Relaxed structures: Cmc21 Bi2SiO5(100) on Cmc21 Bi2GeO5(100)

1 cell of Bi2SiO5(100) on 1 of Bi2GeO5(100), with [001] along [001]; the film is strained by +0.9% and +0.3% in the plane and −0.3% along its normal. The learned potential PET-MAD placed the film on the substrate, for up to three pairs of terminations. DFT then relaxed up to 6 Å on each side of the interface, with the rest of the substrate held and the rest of the film rigid, and the same atoms of each slab alone.

The interface (24 Bi, 6 Ge, 60 O and 6 Si atoms), relaxed in r2SCAN+rVV10:
96
Lattice="5.356 0 0 0 5.4836 0 0 0 60.48" pbc="T T F"
O 4.488 0.635 7.458
O 1.809 4.865 7.456
Bi 2.648 1.027 8.35
Bi 5.326 4.469 8.345
O 0.733 0.476 9.837
O 3.412 5.013 9.835
O 3.947 2.351 10.669
O 1.27 3.139 10.667
Ge 0.226 1.696 10.956
Ge 2.904 3.795 10.954
O 0.362 1.156 12.603
O 3.04 4.335 12.601
Bi 2.695 1.226 13.601
Bi 0.017 4.258 13.601
O 4.139 0.052 14.871
O 1.461 2.69 14.9
O 4.139 2.794 14.9
O 1.461 5.431 14.871
Bi 0.017 1.516 16.17
Bi 2.695 3.968 16.17
O 3.13 1.806 17.284
O 0.452 3.678 17.284
O 1.132 0.492 18.803
Ge 2.844 1.027 18.803
Ge 0.166 4.457 18.803
O 3.81 4.992 18.803
O 3.13 1.806 20.324
O 0.452 3.678 20.324
Bi 0.017 1.516 21.437
Bi 2.695 3.968 21.437
O 4.139 0.052 22.736
O 1.461 2.69 22.707
O 4.139 2.794 22.707
O 1.461 5.431 22.736
Bi 2.695 1.226 24.006
Bi 0.017 4.258 24.006
O 0.457 0.938 25.125
O 3.135 4.546 25.125
Ge 0.174 1.718 26.641
O 3.821 2.253 26.643
O 1.143 3.231 26.643
Ge 2.852 3.767 26.641
O 0.461 0.937 28.156
O 3.139 4.549 28.155
Bi 2.702 1.215 29.274
Bi 0.024 4.269 29.274
O 4.156 0.065 30.54
O 1.478 5.42 30.54
O 1.47 2.681 30.569
O 4.149 2.804 30.569
Bi 0.011 1.537 31.835
Bi 2.689 3.948 31.835
O 3.105 1.785 32.945
O 0.427 3.7 32.945
O 1.576 0.123 34.329
Si 2.997 0.974 34.329
Si 0.319 4.512 34.329
O 4.254 5.362 34.33
O 3.103 1.784 35.713
O 0.426 3.701 35.714
Bi 0.036 1.55 36.813
Bi 2.714 3.933 36.812
O 4.164 0.058 38.097
O 1.486 2.686 38.096
O 4.165 2.799 38.096
O 1.487 5.429 38.096
Bi 2.714 1.195 39.38
Bi 0.036 4.291 39.379
O 0.424 0.968 40.477
O 3.104 4.521 40.481
Si 0.315 1.766 41.868
O 4.243 2.61 41.871
O 1.565 2.876 41.872
Si 2.993 3.72 41.87
O 0.427 0.96 43.255
O 3.104 4.523 43.259
Bi 2.714 1.192 44.357
Bi 0.036 4.292 44.358
O 4.165 0.057 45.641
O 1.487 2.687 45.641
O 4.164 2.8 45.642
O 1.486 5.428 45.641
Bi 0.036 1.549 46.924
Bi 2.714 3.937 46.925
O 3.067 1.598 47.945
O 0.389 3.894 47.944
Si 2.996 0.977 49.43
Si 0.318 4.515 49.431
O 1.563 0.143 49.614
O 4.241 5.349 49.612
O 3.191 2.086 50.585
O 0.511 3.409 50.588
Bi 5.328 1.76 51.989
Bi 2.651 3.73 51.99
O 1.693 2.255 53.012
O 4.372 3.234 53.013

The strained slab of Cmc21 Bi2SiO5(100) alone (12 Bi, 30 O and 6 Si atoms), relaxed in r2SCAN+rVV10:
48
Lattice="5.356 0 0 0 5.4836 0 0 0 35.84" pbc="T T F"
O 1.693 2.236 6.798
O 4.37 3.251 6.797
Bi 5.306 1.752 7.792
Bi 2.628 3.735 7.792
O 3.181 2.093 9.216
O 0.503 3.395 9.214
O 1.566 0.125 10.177
O 4.244 5.362 10.178
Si 2.986 0.979 10.364
Si 0.309 4.509 10.363
O 3.046 1.591 11.855
O 0.369 3.895 11.855
Bi 0.035 1.548 12.863
Bi 2.713 3.932 12.862
O 4.163 0.056 14.147
O 1.485 2.685 14.146
O 4.164 2.797 14.146
O 1.486 5.427 14.146
Bi 2.713 1.194 15.43
Bi 0.035 4.29 15.429
O 0.423 0.967 16.526
O 3.103 4.52 16.531
Si 0.314 1.764 17.918
O 4.242 2.609 17.92
O 1.564 2.874 17.921
Si 2.992 3.719 17.92
O 0.426 0.959 19.304
O 3.104 4.521 19.308
Bi 2.713 1.19 20.407
Bi 0.035 4.29 20.407
O 4.164 0.056 21.69
O 1.486 2.685 21.691
O 4.163 2.798 21.692
O 1.485 5.427 21.69
Bi 0.035 1.548 22.974
Bi 2.713 3.935 22.974
O 3.066 1.596 23.994
O 0.388 3.893 23.994
Si 2.995 0.975 25.48
Si 0.317 4.514 25.48
O 1.562 0.142 25.663
O 4.24 5.348 25.662
O 3.19 2.084 26.635
O 0.51 3.408 26.638
Bi 5.327 1.759 28.039
Bi 2.651 3.728 28.04
O 1.692 2.253 29.061
O 4.371 3.232 29.063
